Relaxed structures from a DFT study of H on O's site in a stack of amorphous HfO2 between Pt(111) electrodes

They can include metastable forms and reference structures, such as a clean host or a free molecule. Learned potentials proposed many of the starting structures, and made any amorphous part.

A periodic cell (HHf46O91Pt75), relaxed in r2SCAN:
213
Lattice="10.0476 0 0 0.3865 10.0402 0 -0.5314 -0.224 28.2501" pbc="T T T"
Pt 9.033 7.341 0.034
Pt 7.059 9.347 0.037
Pt 9.786 9.955 0.005
Pt 4.581 1.207 0.147
Pt 5.4 3.815 0.118
Pt 3.575 5.866 0.13
Pt 6.266 6.447 0.078
Pt 8.949 1.545 2.25
Pt 9.751 4.215 2.165
Pt 5.844 8.214 2.244
Pt 6.244 0.903 2.297
Pt 1.556 2.156 2.312
Pt 7.029 3.572 2.277
Pt 2.355 4.844 2.328
Pt 7.795 6.207 2.27
Pt 0.452 6.857 2.338
Pt 3.127 7.548 2.347
Pt 8.541 8.908 2.294
Pt 3.461 0.131 2.379
Pt 4.248 2.843 2.399
Pt 5.058 5.537 2.401
Pt 1.189 9.516 2.359
Pt 8.559 3.136 4.503
Pt 1.166 3.846 4.547
Pt 6.625 5.121 4.542
Pt 7.388 7.8 4.53
Pt 5.461 9.797 4.522
Pt 7.784 0.446 4.556
Pt 0.401 1.137 4.572
Pt 3.098 1.776 4.601
Pt 5.841 2.444 4.561
Pt 3.867 4.487 4.597
Pt 9.301 5.795 4.584
Pt 4.66 7.171 4.596
Pt 10.044 8.47 4.631
Pt 1.92 6.498 4.656
Pt 2.673 9.126 4.684
Pt 4.686 1.318 6.778
Pt 7.381 2.047 6.798
Pt 0.007 2.735 6.832
Pt 2.728 3.403 6.793
Pt 5.454 4.067 6.785
Pt 8.134 4.731 6.835
Pt 6.245 6.735 6.766
Pt 7.044 9.404 6.812
Pt 9.325 0.045 6.885
Pt 1.96 0.705 6.864
Pt 0.761 5.39 6.944
Pt 3.485 6.099 6.864
Pt 8.94 7.423 6.903
Pt 4.275 8.711 6.869
Pt 1.569 8.086 7.036
Pt 4.318 2.911 9.008
Pt 3.581 0.252 9.147
Pt 6.249 0.924 9.107
Pt 1.599 2.315 9.063
Pt 6.942 3.603 9.149
Pt 2.39 4.997 9.092
Pt 5.106 5.685 9.093
Pt 5.874 8.317 9.061
Pt 8.893 1.593 9.174
Pt 9.627 4.291 9.217
Pt 7.761 6.351 9.169
Pt 0.442 7.016 9.284
Pt 1.251 9.712 9.279
Pt 8.559 8.963 9.398
Pt 3.157 7.664 9.473
O 2.715 4.822 11.081
H 5.306 8.642 11.104
O 0.786 0.131 11.308
O 9.226 4.19 11.255
Hf 3.813 2.895 11.568
Hf 8.83 0.731 11.799
Hf 7.038 3.987 11.85
Hf 4.201 6.338 11.805
O 5.027 4.539 11.928
O 9.832 6.706 11.941
Hf 1.197 8.183 11.886
O 3.57 0.83 11.984
O 5.343 8.243 12.007
Hf 0.847 4.827 12.093
Hf 7.959 7.769 12.114
O 7.367 9.83 12.162
O 7.067 5.984 12.403
O 7.978 2.345 12.53
O 2.102 3.044 12.62
O 5.493 2.343 12.688
O 2.314 6.597 12.72
O 9.578 8.993 12.916
Hf 5.201 0.196 13.163
O 0.033 1.549 13.301
Hf 1.992 1.087 13.378
O 2.164 9.031 13.457
O 4.65 6.544 13.796
O 0.071 4.418 13.909
O 7.083 4.048 14
O 7.69 7.729 14.143
O 3.871 1.568 14.427
Hf 8.811 2.731 14.434
Hf 6.584 6.009 14.593
Hf 3.024 7.546 14.588
O 4.488 9.104 14.592
O 6.309 0.771 14.827
Hf 5.515 2.797 14.856
O 0.611 7.263 14.979
Hf 9.333 8.794 15.123
O 8.867 0.834 15.392
O 1.783 0.976 15.394
O 4.977 4.528 15.627
Hf 0.53 5.383 15.697
O 2.542 5.739 15.723
O 8.329 5.644 15.875
O 7.329 2.807 16.139
Hf 3.656 0.238 16.196
O -0.171 3.257 16.156
O 5.769 6.816 16.28
O 3.236 8.122 16.572
O 7.98 8.799 16.616
O 4.905 1.85 16.694
O 0.525 9.207 16.755
Hf 7.022 0.783 16.851
Hf 0.43 1.323 16.91
Hf 4.095 5.795 17.109
Hf 8.267 4.307 17.409
O 5.748 9.54 17.633
O 2.147 0.386 17.743
O 0.263 5.235 17.709
Hf 6.722 7.711 17.82
O 8.751 1.185 17.947
O 3.347 4.161 18.131
O 6.232 4.353 18.098
Hf 1.776 8.38 18.057
O 1.068 2.661 18.523
Hf 4.864 2.868 18.466
O 2.483 6.478 18.634
O 7.852 6.204 18.837
O 5.041 6.836 18.751
O 6.588 1.623 18.86
O 4.104 1.196 19.305
O 8.521 3.745 19.295
Hf 1.488 4.613 19.333
O 0.353 8.008 19.555
O 7.406 8.587 19.597
Hf 2.156 1.315 19.67
O 2.823 8.916 19.72
Hf 8.621 1.808 19.936
O 0.267 0.535 19.969
Hf 5.747 0.123 20.075
Hf 6.676 4.743 20.129
Hf 3.746 7.12 20.339
O 4.998 3.621 20.352
Hf 8.786 7.286 20.467
O 2.338 3.045 20.747
O 0.162 5.417 20.86
O 2.678 5.468 21.016
O 7.439 0.723 21.15
O 5.087 8.611 21.225
Hf 1.28 9.062 21.241
O 5.178 5.901 21.322
O 7.371 3.268 21.362
O -0.291 2.526 21.541
O 7.718 5.839 21.542
O 2.345 0.551 21.657
O 5.04 1.141 21.708
Hf 3.837 3.975 22.032
O 0.054 7.709 22.115
O 2.651 7.76 22.102
Hf 8.991 4.263 22.345
O 7.804 8.33 22.269
Hf 6.228 7.188 22.477
Hf 1.381 6.135 22.704
O 0.12 0.097 22.803
Hf 6.673 1.847 22.779
Hf 1.18 1.917 22.779
Hf 3.914 -0.1 22.909
O 0.986 4.078 23.046
O 3.034 2.585 23.34
O 5.527 3.595 23.25
O 3.073 5.249 23.702
O 9.429 5.773 23.673
O 5.192 8.329 23.826
Hf 9.198 8.869 23.77
O 8.087 3.184 23.905
O 7.832 0.628 23.991
O 5.195 0.943 24.112
O 6.331 6.07 24.113
O 2.503 0.043 24.36
O 0.9 7.587 24.613
O 0.723 2.318 24.782
Hf 2.33 3.8 24.932
Hf 6.162 4.312 25.095
O 8.085 7.766 25.176
Hf 8.909 1.757 25.365
O -0.328 -0.114 25.499
Hf 9.396 6.189 25.604
Hf 5.878 7.652 25.589
O 4.277 3.315 25.68
Hf 1.946 8.98 25.663
Hf 5.087 1.363 26.007
O 6.839 2.297 26.018
O 7.98 4.792 26.044
O 1.008 5.001 25.956
O 3.815 8.176 26.179
O 6.27 9.527 26.304
O 5.426 5.83 26.361
Pt -0.393 2.299 28.027
Pt 7.902 4.478 28.126
Pt 0.511 4.972 28.095
Pt 1.462 0.31 28.174
Pt 7.006 1.85 28.239
Pt 2.219 2.929 28.208
Pt 1.073 7.692 28.197
Pt 3.75 8.309 28.235

A periodic cell (HHf46O91Pt75), relaxed in r2SCAN:
213
Lattice="10.0476 0 0 0.3865 10.0402 0 -0.5314 -0.224 28.2501" pbc="T T T"
Pt 9.044 7.302 0.045
Pt 4.286 8.506 0
Pt 7.073 9.308 0.036
Pt 9.796 9.922 0.03
Pt 4.579 1.179 0.144
Pt 5.396 3.788 0.132
Pt 6.268 6.417 0.095
Pt 3.567 5.841 0.169
Pt 9.769 4.159 2.182
Pt 6.252 0.842 2.291
Pt 8.959 1.483 2.256
Pt 1.561 2.093 2.326
Pt 7.043 3.523 2.271
Pt 7.818 6.157 2.288
Pt 5.859 8.156 2.268
Pt 8.551 8.847 2.3
Pt 3.484 0.08 2.382
Pt 4.248 2.792 2.406
Pt 2.367 4.795 2.369
Pt 5.073 5.484 2.427
Pt 0.476 6.799 2.376
Pt 3.143 7.498 2.401
Pt 1.207 9.455 2.397
Pt 5.872 2.368 4.524
Pt 8.588 3.068 4.495
Pt 5.477 9.708 4.525
Pt 7.811 0.346 4.559
Pt 0.422 1.07 4.601
Pt 3.111 1.72 4.61
Pt 1.191 3.794 4.578
Pt 3.884 4.439 4.629
Pt 6.667 5.059 4.551
Pt 9.352 5.729 4.625
Pt 7.418 7.709 4.569
Pt 4.683 7.091 4.652
Pt 10.09 8.393 4.671
Pt 2.701 9.059 4.733
Pt 1.952 6.442 4.758
Pt 4.733 1.225 6.732
Pt 5.522 3.939 6.726
Pt 7.449 1.939 6.755
Pt 2.749 3.376 6.825
Pt 8.21 4.673 6.845
Pt 6.259 6.642 6.835
Pt 7.068 9.292 6.823
Pt 9.37 -0.024 6.92
Pt 1.987 0.656 6.892
Pt 0.053 2.687 6.854
Pt 8.993 7.356 6.926
Pt 4.309 8.649 6.925
Pt 3.533 6.035 6.975
Pt 0.829 5.335 7.093
Pt 1.586 8.006 7.206
Pt 4.366 2.809 8.925
Pt 5.217 5.483 9.034
Pt 3.633 0.263 9.142
Pt 6.293 0.861 9.089
Pt 1.663 2.324 9.107
Pt 7.098 3.481 9.065
Pt 8.944 1.574 9.226
Pt 7.813 6.312 9.167
Pt 5.911 8.271 9.193
Pt 9.705 4.266 9.328
Pt 2.397 5.014 9.286
Pt 1.247 9.762 9.342
Pt 8.57 8.97 9.395
Pt 0.403 7.008 9.488
Pt 3.173 7.722 9.49
O 5.364 4.689 11.004
H 3.368 8.149 11.016
O 2.971 5.11 11.305
O 0.908 0.201 11.394
O 9.29 4.247 11.389
Hf 3.884 3.126 11.478
O 9.807 6.826 11.624
Hf 4.812 6.556 11.652
Hf 8.92 0.843 11.833
Hf 7.22 4.105 11.836
O 3.756 1.026 11.93
Hf 1.225 8.237 11.977
O 5.7 8.349 12.045
Hf 7.87 7.96 12.081
O 7.094 -0.038 12.198
Hf 1.019 4.927 12.182
O 6.877 6.12 12.317
O 2.151 3.136 12.535
O 7.895 2.366 12.604
O 5.427 3.04 12.758
O 9.625 9.03 12.945
Hf 5.229 0.145 13.131
O 1.938 6.627 13.054
Hf 2.063 1.173 13.309
O 0.099 1.709 13.258
O 2.282 9.096 13.516
O 4.601 6.429 13.623
O 7.324 4.288 14.021
O 0.181 4.512 13.98
O 7.736 7.739 14.12
O 3.952 1.541 14.347
Hf 8.865 2.829 14.423
O 4.631 9.064 14.542
Hf 6.511 6.116 14.633
Hf 3.162 7.538 14.583
O 6.355 0.856 14.748
Hf 5.563 2.859 14.832
Hf 9.338 8.856 15.139
O 8.91 0.929 15.35
O 1.802 1.167 15.343
O 0.425 7.218 15.301
O 5.067 4.598 15.582
Hf 0.767 5.37 15.777
O 2.691 5.781 15.774
Hf 3.665 0.249 16.148
O 7.319 2.884 16.111
O 9.82 3.4 16.188
O 5.432 7.008 16.17
O 7.787 6.011 16.272
O 3.082 8.371 16.445
O 7.961 8.886 16.567
O 4.887 1.91 16.66
Hf 6.992 0.836 16.814
O 0.492 9.344 16.778
Hf 0.423 1.388 16.886
Hf 4.214 5.67 17.223
Hf 8.232 4.401 17.396
O 5.721 9.544 17.485
O 2.137 0.491 17.723
O 0.218 5.29 17.734
Hf 6.763 7.629 17.659
O 8.715 1.256 17.904
Hf 1.753 8.428 18.014
O 3.263 4.052 18.137
O 6.044 4.425 18.075
Hf 4.821 2.795 18.502
O 0.941 2.702 18.588
O 2.53 6.492 18.564
O 6.542 1.606 18.835
O 5.086 6.846 18.75
O 7.802 6.18 18.895
O 8.343 3.743 19.241
O 4.074 1.13 19.33
Hf 1.459 4.625 19.352
O 0.333 7.983 19.529
O 7.394 8.58 19.457
Hf 2.112 1.333 19.664
O 2.795 8.921 19.683
O 0.241 0.517 19.931
Hf 8.602 1.819 19.897
Hf 5.747 0.069 20.049
Hf 6.624 4.748 20.131
Hf 3.73 7.135 20.309
O 4.966 3.594 20.371
Hf 8.74 7.291 20.433
O 2.318 3.051 20.756
O 0.111 5.395 20.842
O 2.641 5.485 20.99
O 7.436 0.71 21.101
O 5.076 8.582 21.199
Hf 1.25 9.056 21.216
O 5.124 5.889 21.337
O 7.348 3.265 21.366
O 9.741 2.537 21.501
O 7.679 5.833 21.547
O 2.318 0.548 21.64
O 5.046 1.085 21.699
Hf 3.81 3.988 22.037
O 0.027 7.701 22.096
O 2.633 7.768 22.076
O 7.768 8.33 22.213
Hf 8.959 4.259 22.342
Hf 6.205 7.166 22.476
Hf 1.352 6.141 22.706
O 0.09 0.098 22.772
Hf 6.648 1.83 22.755
Hf 1.155 1.921 22.757
Hf 3.889 -0.121 22.895
O 0.961 4.08 23.035
O 5.504 3.577 23.25
O 3.007 2.583 23.332
O 3.044 5.251 23.697
O 9.402 5.768 23.669
Hf 9.176 8.857 23.745
O 5.172 8.314 23.819
O 8.07 3.166 23.903
O 7.804 0.611 23.969
O 5.162 0.929 24.104
O 6.302 6.049 24.117
O 2.485 0.018 24.355
O 0.893 7.566 24.592
O 0.701 2.309 24.767
Hf 2.305 3.791 24.927
Hf 6.146 4.29 25.099
O 8.066 7.752 25.148
Hf 8.89 1.735 25.352
O -0.343 -0.136 25.463
Hf 9.375 6.173 25.603
Hf 5.85 7.634 25.59
O 4.254 3.3 25.679
Hf 1.928 8.96 25.658
Hf 5.068 1.343 26.001
O 6.824 2.27 26.02
O 0.989 4.99 25.959
O 7.97 4.769 26.051
O 3.795 8.148 26.189
O 6.253 9.504 26.306
O 5.426 5.811 26.375
Pt -0.397 2.264 28.028
Pt 7.892 4.444 28.139
Pt 0.499 4.952 28.126
Pt 1.46 0.277 28.179
Pt 7.002 1.809 28.239
Pt 2.21 2.902 28.234
Pt 1.081 7.667 28.218

A periodic cell (HHf46O91Pt75), relaxed in r2SCAN:
213
Lattice="10.0476 0 0 0.3865 10.0402 0 -0.5314 -0.224 28.2501" pbc="T T T"
Pt 8.964 7.351 0.028
Pt 6.99 9.365 0.011
Pt 4.547 1.226 0.116
Pt 5.329 3.83 0.091
Pt 3.512 5.876 0.126
Pt 6.213 6.448 0.076
Pt 9.689 4.238 2.147
Pt 8.87 1.567 2.187
Pt 6.972 3.59 2.227
Pt 5.787 8.225 2.241
Pt 3.409 0.151 2.347
Pt 6.189 0.921 2.276
Pt 1.486 2.171 2.296
Pt 2.295 4.858 2.32
Pt 7.735 6.229 2.273
Pt 0.392 6.882 2.318
Pt 3.066 7.566 2.339
Pt 8.472 8.931 2.281
Pt 1.119 9.539 2.343
Pt 4.19 2.861 2.376
Pt 4.999 5.55 2.392
Pt 7.721 0.471 4.548
Pt 5.783 2.476 4.534
Pt 8.488 3.156 4.459
Pt 1.095 3.865 4.524
Pt 6.552 5.15 4.535
Pt 7.318 7.828 4.548
Pt 5.404 9.826 4.51
Pt 0.334 1.156 4.557
Pt 3.037 1.797 4.576
Pt 3.8 4.505 4.585
Pt 9.23 5.819 4.563
Pt 1.853 6.522 4.627
Pt 4.599 7.191 4.596
Pt 9.977 8.494 4.62
Pt 2.62 9.155 4.649
Pt 1.904 0.742 6.849
Pt 4.628 1.368 6.761
Pt 7.316 2.082 6.782
Pt 9.977 2.762 6.798
Pt 2.647 3.423 6.775
Pt 5.365 4.104 6.778
Pt 8.029 4.772 6.802
Pt 3.413 6.125 6.843
Pt 6.158 6.78 6.808
Pt 6.965 9.433 6.839
Pt 9.259 0.08 6.882
Pt 0.67 5.426 6.894
Pt 8.861 7.462 6.894
Pt 4.234 8.753 6.853
Pt 1.509 8.124 6.989
Pt 4.206 2.954 9.012
Pt 2.316 5.06 9.034
Pt 3.521 0.299 9.119
Pt 6.177 0.957 9.097
Pt 1.489 2.388 9.072
Pt 6.816 3.621 9.132
Pt 9.497 4.334 9.12
Pt 5.04 5.717 9.133
Pt 8.824 1.627 9.191
Pt 7.699 6.424 9.182
Pt 0.371 7.068 9.236
Pt 5.779 8.364 9.197
Pt 1.204 9.771 9.256
Pt 3.113 7.72 9.365
Pt 8.496 9.017 9.403
O 8.901 4.246 11.116
O 2.437 4.806 11.086
O 0.908 0.125 11.321
H 2.687 5.667 11.519
Hf 3.796 2.909 11.573
Hf 8.981 0.782 11.803
Hf 4.902 6.627 11.83
Hf 1.389 8.143 11.817
Hf 6.921 3.934 11.894
O 4.916 4.591 11.914
O 0.263 6.466 11.922
O 3.628 0.818 11.994
Hf 0.557 4.498 12.002
Hf 7.878 7.974 12.006
O 7.16 -0.015 12.222
O 5.816 8.377 12.16
O 6.993 6.047 12.315
O 2.958 6.905 12.437
O 5.538 2.38 12.614
O 8.087 2.426 12.577
O 2.072 2.956 12.599
O 9.655 8.888 12.756
Hf 5.301 0.255 13.111
Hf 2.06 1.016 13.396
O 0.085 1.485 13.379
O 2.137 8.996 13.537
O -0.068 4.329 13.882
O 4.898 6.473 13.961
O 6.95 4.101 14.084
O 7.872 7.71 14.088
O 3.941 1.582 14.418
Hf 8.755 2.649 14.521
Hf 3.168 7.484 14.527
Hf 6.822 6.098 14.641
O 4.575 9.101 14.572
O 6.471 0.91 14.743
O 0.729 7.152 14.831
Hf 5.515 2.754 14.965
Hf 9.485 8.72 15.039
O 8.936 0.758 15.43
O 1.906 0.897 15.422
Hf 0.623 5.304 15.601
O 2.663 5.657 15.595
O 8.495 5.612 15.901
O -0.055 3.197 16.146
Hf 3.699 0.108 16.24
O 7.436 2.785 16.228
O 4.854 4.09 16.31
O 5.885 6.559 16.393
O 8.037 8.706 16.548
O 3.344 8.012 16.56
O 5.061 1.584 16.705
O 0.614 9.062 16.666
Hf 7.159 0.721 16.858
Hf 0.533 1.271 16.883
Hf 4.015 5.797 17.168
Hf 8.476 4.359 17.546
O 0.457 5.316 17.61
O 5.793 9.37 17.743
O 2.179 0.203 17.751
Hf 6.846 7.633 17.845
O 8.9 1.01 17.989
Hf 1.779 8.313 18.075
O 1.445 2.515 18.309
Hf 4.954 2.95 18.273
O 6.595 4.138 18.328
O 3.322 4.22 18.297
O 2.576 6.523 18.65
O 6.697 1.558 18.793
O 8.007 6.123 18.865
O 5.211 6.572 18.924
O 4.2 1.262 19.188
O 9.372 3.603 19.17
Hf 1.415 4.455 19.308
Hf 2.292 1.226 19.639
O 0.373 8.093 19.591
O 7.429 8.501 19.635
O 2.852 8.916 19.757
Hf 8.655 1.817 19.909
Hf 5.778 0.11 20.004
O 0.341 0.673 20.161
Hf 6.42 4.979 20.166
O 4.886 3.678 20.268
Hf 3.721 7.095 20.383
Hf 8.84 7.293 20.567
O 2.144 2.955 20.785
O 0.072 5.502 20.925
O 2.587 5.428 20.98
O 7.451 0.712 21.096
O 7.398 3.403 21.078
O 5.108 8.635 21.238
Hf 1.341 9.082 21.297
O 5.041 5.922 21.503
O 5.071 1.198 21.615
O 7.606 5.921 21.571
O 2.44 0.522 21.711
O 9.483 2.454 21.766
Hf 3.794 3.976 22.003
O 2.656 7.712 22.11
O 0.073 7.777 22.169
Hf 8.927 4.34 22.329
O 7.825 8.376 22.339
Hf 6.211 7.274 22.531
Hf 6.756 1.928 22.643
Hf 1.145 1.952 22.66
Hf 1.354 6.132 22.714
Hf 4.02 0.023 22.925
O 0.352 0.044 22.986
O 0.924 4.099 22.994
O 5.504 3.637 23.133
O 3.004 2.585 23.3
O 3.016 5.239 23.688
O 9.412 5.826 23.686
Hf 9.223 8.908 23.838
O 7.962 0.735 23.878
O 7.915 3.319 23.892
O 5.178 8.4 23.865
O 5.412 1.024 23.991
O 6.275 6.099 24.14
O 0.665 2.34 24.704
O 0.899 7.676 24.687
O 2.971 0.268 24.765
Hf 2.264 3.788 24.903
Hf 6.14 4.266 25.035
O 8.071 7.801 25.2
Hf 8.857 1.818 25.357
O -0.371 -0.043 25.578
O 4.213 3.297 25.607
Hf 9.37 6.218 25.628
Hf 5.808 7.617 25.626
Hf 1.995 9.097 25.692
Hf 4.824 1.283 25.845
O 0.974 5.008 25.939
O 6.713 2.23 26.007
O 7.958 4.784 26.03
O 3.729 8.051 26.181
O 6.144 9.529 26.281
O 5.408 5.767 26.372
Pt 9.589 2.32 28.02
Pt 6.904 1.863 28.14
Pt 7.839 4.479 28.101
Pt 0.446 4.987 28.09
Pt 1.409 0.33 28.168
Pt 2.16 2.944 28.197
Pt 1.01 7.715 28.177
Pt 3.688 8.305 28.233
Pt 9.195 9.748 28.226

A periodic cell (HHf46O91Pt75), relaxed in r2SCAN:
213
Lattice="10.0476 0 0 0.3865 10.0402 0 -0.5314 -0.224 28.2501" pbc="T T T"
Pt 8.968 7.347 0.016
Pt 4.551 1.226 0.1
Pt 5.33 3.832 0.079
Pt 3.508 5.877 0.124
Pt 6.212 6.453 0.069
Pt 9.701 4.214 2.144
Pt 8.87 1.544 2.155
Pt 6.983 3.573 2.205
Pt 5.793 8.206 2.226
Pt 3.416 0.13 2.328
Pt 6.189 0.903 2.257
Pt 1.49 2.147 2.28
Pt 2.304 4.836 2.32
Pt 7.746 6.209 2.262
Pt 0.404 6.856 2.312
Pt 3.071 7.544 2.342
Pt 8.478 8.913 2.252
Pt 1.124 9.517 2.321
Pt 4.196 2.839 2.362
Pt 5.008 5.527 2.384
Pt 8.5 3.115 4.441
Pt 7.728 0.428 4.513
Pt 0.338 1.116 4.522
Pt 5.795 2.446 4.507
Pt 1.113 3.829 4.521
Pt 6.574 5.111 4.522
Pt 7.333 7.786 4.529
Pt 5.407 9.786 4.487
Pt 3.044 1.762 4.556
Pt 3.814 4.476 4.578
Pt 9.25 5.779 4.554
Pt 1.871 6.485 4.648
Pt 4.611 7.15 4.585
Pt 9.99 8.447 4.599
Pt 2.621 9.111 4.645
Pt 4.636 1.301 6.734
Pt 7.329 2.023 6.748
Pt 9.271 0.023 6.843
Pt 1.915 0.681 6.816
Pt 9.996 2.704 6.774
Pt 2.677 3.386 6.757
Pt 5.399 4.038 6.753
Pt 8.063 4.708 6.798
Pt 6.178 6.718 6.782
Pt 4.237 8.701 6.841
Pt 6.984 9.375 6.798
Pt 0.691 5.367 6.905
Pt 3.428 6.092 6.87
Pt 8.882 7.4 6.888
Pt 1.507 8.059 7.024
Pt 1.527 2.299 9.006
Pt 4.252 2.879 8.975
Pt 2.337 4.981 9.05
Pt 3.542 0.263 9.122
Pt 6.202 0.901 9.061
Pt 6.872 3.554 9.143
Pt 9.538 4.258 9.137
Pt 5.066 5.626 9.079
Pt 5.859 8.291 9.127
Pt 8.834 1.574 9.16
Pt 7.716 6.328 9.162
Pt 1.167 9.705 9.228
Pt 0.381 6.981 9.285
Pt 3.143 7.628 9.432
Pt 8.513 8.951 9.37
H 3.686 8.971 10.287
O 2.471 4.655 11.007
O 9.071 4.133 11.166
O 0.841 0.134 11.266
Hf 3.753 2.976 11.567
Hf 8.922 0.811 11.799
O 4.973 4.621 11.762
O 0.077 6.606 11.783
Hf 6.954 3.976 11.891
Hf 4.689 6.603 11.872
Hf 1.317 8.206 11.881
O 3.584 0.876 12.024
Hf 0.698 4.677 11.996
Hf 7.808 7.969 11.993
O 7.069 -0.009 12.144
O 5.721 8.333 12.125
O 6.993 6.052 12.329
O 2.787 6.902 12.545
O 7.996 2.405 12.607
O 5.471 2.466 12.691
O 2.153 3.075 12.777
O 9.587 8.962 12.778
Hf 5.251 0.251 13.119
O 0.077 1.563 13.32
Hf 2.054 1.107 13.439
O 2.073 9.087 13.574
O -0.042 4.396 13.864
O 4.822 6.447 13.95
O 6.967 4.138 14.079
O 7.818 7.758 14.079
O 3.95 1.534 14.471
Hf 8.785 2.718 14.489
Hf 3.088 7.523 14.546
Hf 6.784 6.129 14.617
O 4.539 9.082 14.571
O 6.437 0.865 14.748
O 0.702 7.188 14.777
Hf 5.529 2.762 14.948
Hf 9.454 8.768 15.03
O 8.941 0.804 15.403
O 1.892 0.967 15.446
Hf 0.59 5.347 15.598
O 2.617 5.702 15.623
O 8.466 5.656 15.893
Hf 3.697 0.135 16.234
O 7.425 2.799 16.191
O -0.07 3.248 16.151
O 4.835 4.115 16.276
O 5.856 6.599 16.377
O 8.026 8.737 16.547
O 3.324 8.042 16.584
O 0.605 9.082 16.646
O 5.064 1.61 16.71
Hf 7.143 0.749 16.842
Hf 0.514 1.31 16.887
Hf 4 5.823 17.157
Hf 8.459 4.391 17.536
O 0.425 5.357 17.617
O 5.778 9.395 17.74
O 2.157 0.234 17.752
Hf 6.83 7.656 17.831
O 8.884 1.026 17.984
Hf 1.765 8.342 18.069
O 1.424 2.548 18.315
Hf 4.936 2.977 18.257
O 3.307 4.245 18.285
O 6.574 4.167 18.307
O 2.555 6.544 18.652
O 6.686 1.587 18.787
O 7.988 6.148 18.859
O 5.196 6.595 18.917
O 4.184 1.289 19.177
O 9.344 3.629 19.162
Hf 1.399 4.488 19.297
Hf 2.279 1.253 19.635
O 0.355 8.122 19.59
O 7.411 8.522 19.627
O 2.839 8.939 19.755
Hf 8.638 1.84 19.899
Hf 5.765 0.135 19.986
O 0.328 0.699 20.165
Hf 6.405 5.002 20.153
O 4.872 3.701 20.257
Hf 3.707 7.116 20.374
Hf 8.823 7.318 20.558
O 2.131 2.979 20.785
O 0.059 5.524 20.919
O 2.574 5.449 20.976
O 7.437 0.729 21.086
O 7.38 3.424 21.07
O 5.096 8.658 21.235
Hf 1.328 9.103 21.292
O 5.028 5.942 21.495
O 5.057 1.221 21.601
O 7.593 5.94 21.561
O 2.428 0.543 21.707
O 9.463 2.473 21.764
Hf 3.781 3.993 21.992
O 2.643 7.732 22.105
O 0.06 7.797 22.165
Hf 8.912 4.36 22.318
O 7.813 8.394 22.334
Hf 6.199 7.288 22.524
Hf 6.745 1.945 22.631
Hf 1.13 1.971 22.65
Hf 1.342 6.15 22.699
Hf 4.014 0.034 22.903
O 0.349 0.058 22.993
O 0.908 4.118 22.988
O 5.489 3.651 23.128
O 2.988 2.604 23.295
O 3.002 5.258 23.68
O 9.397 5.844 23.677
Hf 9.21 8.923 23.833
O 7.955 0.753 23.867
O 7.9 3.338 23.884
O 5.163 8.41 23.859
O 5.406 1.031 23.975
O 6.268 6.11 24.132
O 0.65 2.356 24.698
O 0.883 7.692 24.689
O 2.973 0.286 24.764
Hf 2.25 3.808 24.89
Hf 6.129 4.275 25.027
O 8.057 7.814 25.194
Hf 8.84 1.837 25.347
O -0.392 -0.029 25.585
O 4.198 3.31 25.601
Hf 9.36 6.23 25.617
Hf 5.801 7.628 25.616
Hf 1.988 9.114 25.681
Hf 4.792 1.29 25.821
O 0.96 5.02 25.937
O 6.696 2.24 25.993
O 7.954 4.786 26.028
O 3.713 8.059 26.173
O 6.129 9.543 26.268
O 5.402 5.778 26.365
Pt 9.592 2.326 28.014
Pt 6.908 1.86 28.114
Pt 7.826 4.478 28.097
Pt 0.439 4.994 28.091
Pt 1.412 0.329 28.154
Pt 2.16 2.946 28.196
Pt 1.015 7.716 28.175
Pt 3.692 8.307 28.225
Pt 6.464 9.141 28.24
Pt 9.199 9.749 28.184
